Relaxed structures: amorphous SiO2/HfO2 with an oxide layer of 75% Eu and 25% P

Each slab has the added oxide between SiO2 below and HfO2 above. Learned potentials melted, quenched and relaxed it. DFT then relaxed only its middle, for up to 12 steps.

A slab (Eu6Hf24O110P2Si24), relaxed in r2SCAN:
166
Lattice="10.5 0 0 0 10.5 0 0 0 30" pbc="T T F"
O 7.008 1.477 5.48
O 7.602 4.289 5.513
O 7.91 9.407 5.566
O 3.692 1.853 5.68
O 8.846 6.849 5.739
O 3.615 4.779 5.781
O 2.352 7.379 5.856
O 5.194 10.15 5.884
O 0.074 8.82 6.089
Si 6.789 10.482 6.125
Si 7.038 2.917 6.25
O 2.514 9.981 6.182
Si 9.007 8.393 6.291
Si 3.836 0.393 6.434
Si 3.943 3.288 6.435
Si 7.943 5.652 6.386
Si 2.973 6.073 6.603
Si 1.629 8.667 6.577
O 6.534 6.389 6.698
O 5.534 3.272 6.791
O 8.116 2.613 7.416
O 1.665 5.462 7.354
O 4.109 6.675 7.609
O 2.869 3.189 7.665
O 8.678 5.124 7.75
O 6.96 10.434 7.745
O 8.649 8.45 7.89
O 3.984 0.674 8.04
O 0.127 3.354 7.968
Si 5.672 6.67 8.029
Si 1.584 4.051 8.133
O 1.655 8.47 8.203
Si 9.042 3.619 8.264
O 6.181 8.06 8.725
Si 7.398 9.168 8.665
O 5.913 5.393 8.997
Si 3.658 0.656 9.598
Si 1.373 9.185 9.633
O 2.164 0.088 9.739
O 1.715 4.491 9.688
O 8.843 3.243 9.812
O 10.341 9.547 9.901
O 7.785 9.641 10.137
O 3.68 2.14 10.268
O 4.749 10.292 10.458
Si 5.983 5.08 10.595
O 5.886 3.46 10.81
O 1.94 8.222 10.821
Si 9.159 9.911 10.964
Si 0.971 4.54 11.106
Si 9.42 2.587 11.198
O 10.085 5.428 11.215
O 7.405 5.606 11.182
O 9.21 1.017 11.29
O 0.493 3 11.406
O 4.734 5.742 11.391
Si 4.623 2.682 11.456
Si 8.696 5.096 12.002
O 1.989 5.239 12.131
Si 4.804 10.312 12.104
O 8.625 3.49 12.311
Si 2.471 8.438 12.322
O 9.263 9.05 12.285
O 4.993 1.442 12.466
O 3.919 3.691 12.521
Si 3.575 5.439 12.544
O 3.268 9.84 12.524
O 3.414 7.189 12.82
O 5.864 9.475 12.908
O 8.782 5.859 13.465
O 1.354 8.256 13.497
O 6.415 4.757 14.116
Eu 9.652 8.207 14.19
O 3.548 5.334 14.261
Si 7.624 5.624 14.648
Eu 4.773 3.41 14.694
Hf 2.473 7.031 14.819
O 7.386 7.162 15.146
Eu 5.914 9.101 15.083
O 8.306 9.839 15.226
O 3.59 8.496 15.401
O 0.256 10.113 15.422
O 0.61 7.02 15.709
O 4.755 0.426 15.778
P 9.403 0.068 16.027
O 9.224 1.572 16.025
O 8.241 5.077 16.074
O 3.25 2.651 16.29
O 6.259 2.854 16.426
Eu 2.52 10.246 16.381
O 2.747 6.465 16.842
O 5.238 5.965 17.187
O 6.501 8.413 17.175
Eu 8.271 3.179 17.26
Hf 5.071 1.587 17.351
Hf 7.348 6.622 17.422
O 9.362 10.047 17.489
O 0.639 4.559 17.606
Hf 0.61 6.565 17.717
O 1.283 1.277 17.827
P 3.906 6.243 17.82
Hf 2.034 3.113 17.855
O 1.442 8.873 18.098
O 9.232 7.187 18.176
O 3.842 0.035 18.316
O 3.34 5.003 18.539
O 7.485 4.815 18.567
O 6.479 0.917 18.656
O 3.973 2.62 18.68
O 3.957 7.474 18.768
Hf 0.127 0.038 18.982
Eu 5.729 9.112 19.072
O 9.336 1.492 19.491
O 6.918 7.109 19.46
O 1.392 6.783 19.614
Hf 2.409 8.416 19.844
O 2.025 2.877 19.996
Hf 3.336 0.999 20.096
Hf 8.637 7.865 20.192
O 1.748 10.328 20.23
Hf 7.632 1.098 20.331
Hf 3.7 4.057 20.294
O 7.397 9.56 20.434
O 7.219 3 20.513
Hf 7.219 4.963 20.492
O 9.997 9.32 20.545
O 5.097 5.499 20.676
O 4.209 9.622 20.713
O 9.034 5.997 20.782
O 4.633 2.422 20.888
O 3.268 0.804 22.368
O 8.517 0.787 22.368
O 3.268 4.298 22.361
O 8.518 4.288 22.362
O 3.267 7.807 22.365
O 8.518 7.791 22.366
O 0.547 0.798 22.564
O 5.797 0.796 22.561
O 0.547 4.295 22.564
O 5.797 4.295 22.558
O 0.545 7.8 22.565
O 5.797 7.799 22.559
Hf 4.682 2.546 22.847
Hf 9.933 2.545 22.849
Hf 4.685 6.047 22.843
Hf 9.935 6.044 22.849
Hf 4.68 9.548 22.85
Hf 9.931 9.547 22.852
Hf 2.022 4.298 23.95
Hf 7.27 4.29 23.948
Hf 2.018 0.8 23.955
Hf 7.266 0.79 23.952
Hf 2.019 7.801 23.952
Hf 7.268 7.791 23.951
O 8.562 2.539 24.32
O 3.315 2.553 24.323
O 8.567 6.035 24.321
O 3.318 6.05 24.316
O 8.562 9.536 24.326
O 3.313 9.552 24.325
O 0.872 2.55 24.38
O 6.121 2.544 24.375
O 0.877 6.05 24.375
O 6.124 6.044 24.372
O 6.12 9.543 24.378
O 0.87 9.552 24.381

A slab (Eu6Hf24O110P2Si24), relaxed in r2SCAN:
166
Lattice="10.5 0 0 0 10.5 0 0 0 30" pbc="T T F"
O 0.666 5.363 5.386
O 9.705 2.914 5.468
O 4.953 0.424 5.826
O 2.442 7.147 5.755
O 10.183 0.298 5.895
O 7.594 1.298 5.906
O 0.193 8.203 5.992
O 2.316 9.972 5.992
Si 9.18 1.547 6.244
Si 10.303 4.247 6.201
O 4.221 5.457 6.234
Si 0.956 6.766 6.209
O 5.508 2.968 6.361
Si 6.073 1.426 6.508
O 6.653 5.391 6.499
O 4.506 8.368 6.454
Si 0.749 9.684 6.458
Si 3.874 9.891 6.529
O 9.153 5.271 6.66
Si 3.725 6.947 6.691
Si 5.353 4.503 6.878
O 0.578 3.699 7.522
Si 7.882 5.614 7.504
O 9.308 1.839 7.843
O 0.909 6.389 7.808
O 6.154 0.969 8.074
O 0.769 9.697 8.091
O 3.804 10.355 8.093
O 7.91 7.113 8.155
O 3.369 6.848 8.288
O 5.13 4.514 8.499
Si 10.492 2.656 8.618
O 7.689 4.542 8.726
Si 4.909 0.551 9.043
O 1.204 1.643 8.996
Si 2.011 6.292 8.994
Si 0.951 0.089 9.406
Si 6.329 4.729 9.588
O 4.365 1.935 9.694
O 2.33 4.883 9.759
Si 7.76 7.183 9.812
O 9.928 3.408 9.923
O 10.018 0.212 10.125
O 6.484 6.218 10.207
O 1.281 7.183 10.173
O 5.197 10.109 10.322
O 9.175 6.613 10.387
O 2.082 9.931 10.403
O 7.461 8.585 10.544
O 6.14 3.666 10.783
Si 4.882 2.672 11.027
Si 10.437 7.324 11.104
Si 2.424 4.462 11.339
Si 10.046 3.332 11.548
O 3.645 3.452 11.642
O 10.145 8.801 11.573
Si 9.946 0.05 11.752
O 1.075 3.778 11.871
Si 5.08 10.472 11.905
O 5.554 1.558 12.037
O 9.73 1.797 12.011
Si 2.14 9.773 12.04
O 2.787 5.778 12.216
Si 7.542 8.922 12.159
O 8.384 10.336 12.315
O 8.933 4.138 12.405
O 0.28 6.518 12.519
O 3.582 10.403 12.499
O 0.898 0.14 12.563
O 6.074 9.501 12.699
O 2.241 8.302 12.784
Si 1.812 6.756 13.043
O 7.926 7.686 13.055
Eu 7.91 2.2 13.344
Eu 8.412 5.816 14.115
O 1.851 6.268 14.587
O 9.004 0.732 14.786
O 6.398 1.595 14.851
O 7.988 3.729 15.019
O 0.217 2.481 15.204
O 0.973 0.052 15.267
P 10.36 1.027 15.547
Hf 7.023 10.413 15.746
O 6.909 6.61 15.82
O 9.558 6.033 15.998
O 3.78 6.82 16.044
Eu 2.979 9.671 15.967
P 2.249 6.61 16.075
O 5.35 9.543 16.22
O 1.616 7.919 16.438
Hf 6.831 2.986 16.473
O 8.433 9.179 16.565
Eu 10.132 3.951 16.79
O 5.45 4.306 16.758
O 1.839 5.41 16.925
O 9.967 1.018 17.048
Hf 8.425 7.285 17.1
Hf 5.404 6.176 17.161
O 6.923 1.079 17.32
O 2.963 0.462 17.554
O 8.115 3.73 17.806
O 6.881 6.852 18.435
Hf 9.417 10.149 18.529
Eu 5.596 10.024 18.577
O 3.669 3.34 18.679
O 0.676 3.714 18.71
O 9.574 7.761 18.653
O 3.748 8.718 18.753
O 4.211 6.047 18.898
Hf 2.407 4.765 18.986
O 0.759 9.476 18.997
O 7.612 9.527 19.12
Hf 2.543 10.36 19.369
O 9.684 1.168 19.691
O 4.471 0.711 19.95
Eu 7.576 4.358 20.004
O 1.867 6.511 19.967
Hf 3.791 7.502 20.306
Hf 0.407 7.868 20.298
O 2.048 1.415 20.431
Hf 0.348 2.551 20.398
Hf 3.962 2.555 20.449
Hf 7.643 7.865 20.353
O 8.62 6.21 20.46
O 5.638 8.357 20.662
O 5.59 3.705 20.861
O 2.283 3.892 20.854
O 2.26 8.861 20.898
O 9.287 8.943 20.932
O 9.326 3.665 20.964
O 0.441 2.46 22.536
O 3.944 2.458 22.531
O 7.442 2.462 22.531
O 0.449 7.711 22.518
O 3.944 7.709 22.529
O 7.443 7.711 22.522
O 0.449 4.986 22.72
O 3.946 4.985 22.721
O 7.446 4.989 22.719
O 0.447 10.24 22.715
O 3.948 10.236 22.728
O 7.445 10.239 22.722
Hf 2.197 3.87 23.015
Hf 5.696 3.872 23.01
Hf 9.195 3.874 23.015
Hf 2.196 9.123 23.007
Hf 5.697 9.123 23.012
Hf 9.196 9.126 23.001
Hf 0.445 1.205 24.116
Hf 3.947 1.208 24.117
Hf 7.446 1.21 24.115
Hf 0.449 6.462 24.104
Hf 3.948 6.456 24.111
Hf 7.447 6.461 24.107
O 2.192 0.06 24.535
O 5.699 0.06 24.543
O 9.198 0.062 24.532
O 2.196 2.502 24.491
O 5.694 2.503 24.486
O 9.189 2.506 24.493
O 2.199 5.312 24.536
O 5.697 5.31 24.535
O 9.198 5.317 24.534
O 2.191 7.754 24.482
O 5.699 7.751 24.484
O 9.197 7.757 24.472

A slab (Eu6Hf24O110P2Si24), relaxed in r2SCAN:
166
Lattice="10.5 0 0 0 10.5 0 0 0 30" pbc="T T F"
O 9.567 7.525 5.435
O 6.724 8.22 5.414
O 1.742 6.793 5.891
O 4.538 7.1 5.935
Si 8.147 7.855 6.203
Si 0.199 6.823 6.413
Si 5.357 8.448 6.352
O 7.968 3.675 6.584
O 10.166 5.298 6.663
Si 3.17 6.574 6.663
O 4.016 9.436 6.694
O 6.979 1.038 6.876
O 5.403 3.307 6.864
O 3.407 5.007 6.915
O 7.877 6.436 7.048
O 8.493 9.266 6.985
Si 6.842 2.643 7.212
Si 8.683 5.002 7.269
O 6.141 8.973 7.709
Si 7.304 10.127 7.697
Si 4.506 4.257 7.83
O 0.11 7.643 7.815
O 3.148 7.397 8.068
Si 3.329 9.028 8.142
O 1.824 9.548 8.392
O 5.345 5.358 8.744
O 6.963 2.756 8.821
O 3.683 3.305 8.841
O 8.854 4.557 8.842
Si 0.592 8.653 8.979
O 7.638 0.006 9.223
O 9.391 1.949 9.469
O 4.172 9.455 9.458
O 10.077 9.801 9.462
Si 8.348 3.201 9.556
Si 9.033 0.433 9.91
O 0.828 7.616 10.182
Si 5.322 5.733 10.367
Si 3.572 3.339 10.494
O 4.445 7.115 10.705
Si 4.289 8.752 10.929
O 3.5 1.792 11.026
O 4.826 4.297 10.98
O 6.809 5.986 10.96
O 8.173 3.27 11.145
O 2.333 4.141 11.164
O 8.658 0.621 11.529
O 3.028 9.584 11.623
Si 0.307 7.332 11.703
O 9.222 6.699 11.786
O 5.497 9.219 11.938
Si 3.1 0.652 12.136
Si 8.511 2.136 12.26
Si 7.729 6.179 12.299
O 1.35 6.281 12.314
O 0.197 8.721 12.443
Si 2.143 4.908 12.616
O 1.681 0.993 12.82
O 9.927 2.422 12.998
Eu 8.686 9.043 13.144
O 4.333 0.696 13.228
O 7.843 4.817 13.19
O 7.31 2.264 13.331
O 3.587 5.285 13.32
O 7.152 7.295 13.3
Si 5.313 9.906 13.443
O 1.375 4 13.652
Si 0.432 1.333 13.777
Si 7.1 3.694 14.129
O 9.862 0.195 14.163
O 6.73 9.956 14.157
O 5.533 3.931 14.392
O 4.427 8.886 14.454
Si 4.315 4.962 14.727
Eu 10.267 4.068 15.121
O 0.85 1.939 15.228
O 8.911 8.289 15.244
O 7.99 3.72 15.459
O 4.861 6.261 15.524
Eu 6.58 7.823 15.579
P 3.498 9.031 15.744
O 2.774 10.339 15.728
O 2.627 7.788 15.79
O 3.309 4.398 15.921
O 0.228 5.946 16.06
Eu 9.221 0.02 16.302
O 5.026 1.386 16.339
Eu 2.857 2.086 16.336
O 7.744 6.29 16.809
Hf 9.532 7.208 16.831
O 4.518 8.887 16.932
O 7.515 1.561 16.977
Hf 3.371 6.328 17.096
O 7.496 9.331 17.075
O 0.119 8.945 17.216
P 6.062 1.593 17.4
O 10.012 3.285 17.371
Eu 7.892 4.143 17.709
O 5.843 2.892 18.207
O 2.165 2.593 18.339
O 4.859 6.268 18.344
O 2.163 5.394 18.458
O 5.852 0.499 18.579
O 9.632 5.47 18.596
O 2.55 7.928 18.552
O 9.44 0.214 18.722
Hf 0.704 4.02 18.779
O 2.444 10.474 18.815
Hf 7.629 9.494 18.985
O 8.961 8.041 19.098
Hf 4.134 9.207 19.123
Hf 0.749 9.312 19.05
O 6.072 8.408 19.477
O 7.746 2.67 19.994
Hf 2.41 1.545 20.151
O 0.484 2.626 20.231
Hf 5.588 6.545 20.197
Hf 2.396 6.565 20.199
Hf 9.318 1.484 20.298
Hf 5.814 1.777 20.303
Hf 9.462 6.506 20.257
O 0.678 7.77 20.32
O 4.08 2.601 20.369
O 7.514 5.762 20.541
O 4.218 0.117 20.65
O 3.955 7.874 20.588
O 0.604 0.103 20.705
O 7.593 0.163 20.711
O 0.652 5.267 20.676
O 4.041 5.365 20.758
O 2.334 1.288 22.345
O 5.845 1.289 22.342
O 9.339 1.295 22.342
O 2.342 6.537 22.337
O 5.837 6.54 22.34
O 9.338 6.542 22.337
O 2.34 4.008 22.533
O 5.838 4.01 22.529
O 9.338 4.015 22.537
O 2.337 9.26 22.534
O 5.838 9.262 22.539
O 9.337 9.265 22.533
Hf 0.59 5.126 22.82
Hf 4.089 5.126 22.82
Hf 7.587 5.128 22.82
Hf 0.587 10.38 22.826
Hf 4.088 10.374 22.825
Hf 7.588 10.38 22.827
Hf 2.338 2.541 23.928
Hf 5.839 2.542 23.924
Hf 9.338 2.542 23.928
Hf 2.337 7.788 23.923
Hf 5.837 7.789 23.926
Hf 9.337 7.792 23.922
O 0.585 1.246 24.303
O 4.09 1.245 24.294
O 7.592 1.248 24.302
O 7.586 3.69 24.349
O 0.59 6.496 24.291
O 4.088 6.493 24.295
O 7.587 6.496 24.294
O 0.589 3.689 24.351
O 4.089 3.687 24.35
O 0.586 8.937 24.35
O 4.085 8.936 24.353
O 7.588 8.938 24.352

A slab (Eu6Hf24O110P2Si24), relaxed in r2SCAN:
166
Lattice="10.5 0 0 0 10.5 0 0 0 30" pbc="T T F"
O 8.241 4.316 5.335
O 5.349 4.508 5.467
O 0.232 5.026 5.454
O 10.277 2.437 5.856
O 2.716 5.594 5.868
O 0.695 7.567 5.924
Si 9.689 3.949 6.04
Si 6.854 4.629 6.149
O 0.072 10.287 6.103
O 8.18 1.117 6.296
Si 1.188 6.043 6.271
O 2.595 9.152 6.283
Si 3.985 4.705 6.393
O 5.634 1.477 6.516
O 3.477 3.138 6.631
Si 0.996 9.025 6.591
Si 9.772 1.103 6.654
O 6.851 6.189 6.659
O 5.046 8.304 7.096
Si 7.044 1.832 7.211
Si 4.295 1.884 7.329
O 6.988 3.467 7.301
Si 3.743 9.258 7.432
O 3.729 0.395 7.646
O 4.532 5.652 7.643
Si 5.669 6.847 7.598
O 9.613 4.097 7.667
O 0.929 5.877 7.882
O 0.747 9.041 8.202
O 9.845 1.242 8.306
O 7.288 1.22 8.707
O 4.702 2.615 8.713
Si 10.188 5.199 8.706
O 3.22 8.6 8.825
O 8.946 6.193 8.99
O 6.398 7.083 9.024
Si 1.77 9.081 9.446
Si 8.732 1.199 9.472
O 1.908 0.102 9.94
Si 7.693 6.632 9.886
O 0.09 4.514 10.117
Si 4.465 2.965 10.268
O 8.921 10.323 10.288
O 8.972 2.448 10.463
O 3.511 4.285 10.485
O 1.176 8.201 10.636
O 8.149 7.861 10.785
O 7.307 5.441 10.913
O 3.7 1.728 10.954
O 1.08 2.316 10.996
Si 2.19 1.178 11.085
Si 10.256 3.24 11.098
O 5.831 3.272 11.117
Si 8.104 9.367 11.291
O 6.653 9.903 11.649
O 2.664 6.504 11.798
Si 6.329 4.627 11.903
Si 3.433 5.13 11.87
Si 1.351 7.422 12.045
O 4.964 5.437 12.3
O 0.065 6.592 12.433
O 2.157 0.479 12.521
O 9.933 3.565 12.644
O 8.948 9.285 12.714
O 2.703 4.183 13.005
O 1.815 8.523 13.195
O 7.09 4.44 13.313
Si 1.765 10.041 13.72
Eu 6.496 10.431 13.725
Eu 9.352 5.383 13.765
Si 9.517 9.247 14.202
O 7.716 1.582 14.298
O 0.215 10.39 14.254
O 1.656 2.393 14.401
P 2.146 3.813 14.409
O 4.766 1.408 14.461
O 10.258 7.911 14.727
O 0.926 4.705 14.826
Eu 9.904 2.178 14.992
O 2.755 10.334 14.984
Eu 6.423 3.166 15.079
O 8.18 9.489 15.108
P 4.145 0.393 15.465
O 3.228 4.106 15.464
O 5.107 9.714 15.459
O 8.498 3.772 15.603
O 9.056 6.236 16.028
Si 10.186 7.348 16.272
O 9.472 0.871 16.795
O 3.919 1.076 16.806
O 0.987 6.789 17.037
O 9.713 8.641 17.149
Hf 7.919 10.055 17.066
O 0.509 3.005 17.238
O 6.116 4.354 17.202
Eu 1.849 4.713 17.202
O 6.561 1.024 17.395
Eu 8.371 4.782 17.524
O 6.678 8.595 17.778
Hf 10.34 1.622 18.483
Hf 5.013 1.218 18.597
O 3.755 3.106 18.675
O 8.821 2.904 18.827
O 3.867 9.849 18.804
Hf 5.246 4.523 18.93
O 9.319 6.667 18.941
O 4.412 6.511 18.99
O 8.868 10.066 18.959
Hf 10.346 8.489 19.079
Hf 5.346 8.435 19.151
O 0.963 10.293 19.202
O 1.944 4.993 19.542
O 6.043 2.736 19.74
O 7.02 5.113 19.671
O 6.039 10.415 19.862
O 0.966 2.349 20.008
O 1.571 7.958 20.037
Hf 2.608 9.904 20.33
Hf 2.634 3.121 20.426
Hf 2.911 6.474 20.435
Hf 7.878 3.11 20.511
Hf 8.192 6.511 20.521
O 6.778 8.008 20.5
Hf 7.775 9.935 20.593
O 3.551 1.24 20.773
O 8.684 1.278 21.004
O 4.025 4.745 21.006
O 3.93 8.322 20.967
O 9.291 8.368 20.95
O 9.063 4.727 21.081
O 2.675 3.027 22.621
O 7.925 3.021 22.622
O 2.674 6.522 22.621
O 7.924 6.525 22.621
O 2.673 10.021 22.62
O 7.923 10.024 22.622
O 5.203 3.022 22.819
O 10.455 3.022 22.817
O 5.203 6.524 22.816
O 10.453 6.518 22.818
O 5.204 10.023 22.818
O 10.451 10.021 22.818
Hf 4.091 1.272 23.102
Hf 9.34 1.272 23.104
Hf 4.089 4.773 23.104
Hf 9.339 4.77 23.104
Hf 4.089 8.274 23.103
Hf 9.338 8.27 23.103
Hf 1.427 3.022 24.207
Hf 6.677 3.022 24.208
Hf 1.427 6.519 24.207
Hf 6.675 6.523 24.206
Hf 1.426 10.02 24.205
Hf 6.677 10.022 24.209
O 0.282 1.272 24.63
O 2.723 1.274 24.573
O 5.531 1.272 24.633
O 7.974 1.275 24.579
O 0.28 4.77 24.634
O 2.723 4.775 24.579
O 5.53 4.774 24.631
O 7.971 4.773 24.576
O 0.282 8.27 24.628
O 2.724 8.272 24.578
O 5.532 8.275 24.63
O 7.974 8.273 24.579

A slab (Eu6Hf24O110P2Si24), relaxed in r2SCAN:
166
Lattice="10.5 0 0 0 10.5 0 0 0 30" pbc="T T F"
O 6.974 1.133 5.364
O 4.211 0.313 5.544
O 1.548 0.157 5.588
O 9.504 0.503 5.554
O 8.792 3.213 5.553
Si 8.408 1.641 5.952
O 10.424 8.464 6.082
Si 5.689 0.572 6.214
O 9.564 5.928 6.202
Si 0.152 10.073 6.247
Si 2.854 0.858 6.26
O 3.076 2.492 6.335
Si 8.686 4.574 6.499
O 7.142 5.053 6.48
O 6.045 9.573 6.709
Si 9.586 7.378 6.979
O 4.683 4.481 7.097
O 8.088 7.968 7.078
O 5.433 1.809 7.251
Si 4.251 2.934 7.397
Si 5.97 5.375 7.544
O 8.391 1.663 7.587
O 5.741 6.997 7.623
Si 6.633 8.383 7.621
O 2.651 0.529 7.87
O 0.504 2.255 7.925
O 0.215 10.229 7.883
O 9.149 4.119 7.993
Si 9.465 2.589 8.389
Si 1.196 0.878 8.504
O 10.138 7.206 8.512
O 3.826 2.789 8.936
O 6.43 4.784 8.98
O 6.766 9.087 9.064
O 9.511 2.508 10.01
O 8.376 6.506 9.996
Si 9.931 6.897 10.044
O 0.905 0.722 10.086
Si 6.983 5.707 10.229
Si 3.252 2.602 10.442
O 1.674 3.045 10.505
O 5.919 6.926 10.479
Si 6.052 8.57 10.467
O 4.57 9.201 10.683
O 3.408 1.024 10.815
Si 0.369 2.093 10.822
O 0.368 5.767 10.772
O 10.358 8.284 10.842
O 7.341 4.726 11.463
O 2.15 9.115 11.533
Si 3.516 10.077 11.53
O 3.918 3.497 11.647
O 6.929 9.045 11.726
P 0.747 8.663 12.075
O 0.079 2.016 12.375
Si 0.675 5.661 12.384
O 8.02 6.919 12.706
Si 8.078 5.314 12.796
O 0.995 7.261 12.794
O 1.927 4.749 12.893
O 0.116 9.689 12.907
O 9.76 5.109 13.011
Si 3.24 3.759 13.116
Si 7.14 8.22 13.116
O 3.906 10.403 13.076
O 2.842 2.276 13.744
O 5.83 7.845 13.942
O 8.116 9.095 14.033
O 7.444 4.657 14.077
Hf 0.24 1.421 14.235
O 4.285 4.391 14.196
Si 3.265 0.753 14.314
O 1.777 0.169 14.633
O 9.049 0.825 14.963
O 0.157 3.108 15.2
Si 8.691 9.805 15.328
Eu 8.966 4.615 15.575
O 4.023 0.532 15.717
Si 4.626 4.211 15.791
O 10.056 9.088 15.909
O 5.95 3.186 16.102
Eu 5.99 7.728 16.098
O 0.229 5.8 16.297
O 8.06 6.77 16.31
O 3.448 3.359 16.469
O 7.505 9.664 16.482
O 4.889 5.602 16.562
Eu 1.963 9.581 16.739
Hf 9.792 7.381 17.004
Eu 1.324 3.697 17.067
O 3.847 8.05 17.127
O 1.261 1.221 17.157
O 7.598 1.796 17.352
P 6.844 3.105 17.4
O 7.771 4.276 17.473
Eu 4.052 1.487 17.79
O 0.893 8.155 18.119
Hf 7.744 10.487 18.344
Hf 4.138 6.562 18.399
O 2.363 5.389 18.48
O 5.852 3.102 18.585
O 6.055 7.16 18.57
O 8.643 8.556 18.684
O 10.301 3.128 18.758
O 9.656 6.213 18.776
O 2.646 10.391 18.846
O 5.823 0.387 18.886
O 2.529 2.595 18.938
O 9.58 0.384 18.991
Hf 0.882 1.325 19.193
Hf 7.799 6.778 19.413
Hf 1.046 6.625 19.453
O 3.015 7.444 19.877
O 4.735 5.109 20.125
O 7.816 4.964 20.32
Hf 9.664 3.793 20.516
Eu 2.709 4.053 20.468
Hf 2.488 9.271 20.518
O 7.7 10.251 20.538
Hf 6.174 3.811 20.577
Hf 9.524 9.348 20.556
O 0.674 5.116 20.723
O 0.805 10.392 20.728
Hf 5.843 0.354 20.894
O 4.765 2.263 21.03
O 0.711 7.921 20.991
O 4.334 9.722 21.001
O 0.724 2.501 21.058
O 7.818 2.54 21.061
O 8.133 7.704 21.084
O 2.614 3.777 22.695
O 6.125 3.775 22.697
O 9.622 3.777 22.698
O 2.617 9.025 22.69
O 6.126 9.025 22.692
O 9.62 9.025 22.691
O 2.616 1.248 22.889
O 6.122 1.247 22.887
O 9.618 1.249 22.892
O 2.62 6.497 22.89
O 6.118 6.495 22.886
O 9.617 6.496 22.89
Hf 0.867 2.364 23.181
Hf 4.369 2.362 23.174
Hf 7.87 2.366 23.179
Hf 0.868 7.611 23.172
Hf 4.37 7.612 23.175
Hf 7.869 7.613 23.172
Hf 2.617 5.025 24.281
Hf 6.118 5.028 24.28
Hf 9.618 5.026 24.283
Hf 2.617 10.273 24.276
Hf 6.12 10.276 24.276
Hf 9.618 10.273 24.278
O 4.365 3.73 24.645
O 0.871 8.976 24.646
O 4.37 8.98 24.645
O 7.872 8.979 24.648
O 0.867 0.919 24.707
O 4.369 0.921 24.699
O 7.868 0.923 24.706
O 0.87 3.729 24.657
O 7.873 3.731 24.656
O 0.867 6.173 24.704
O 4.37 6.173 24.707
O 7.864 6.174 24.704
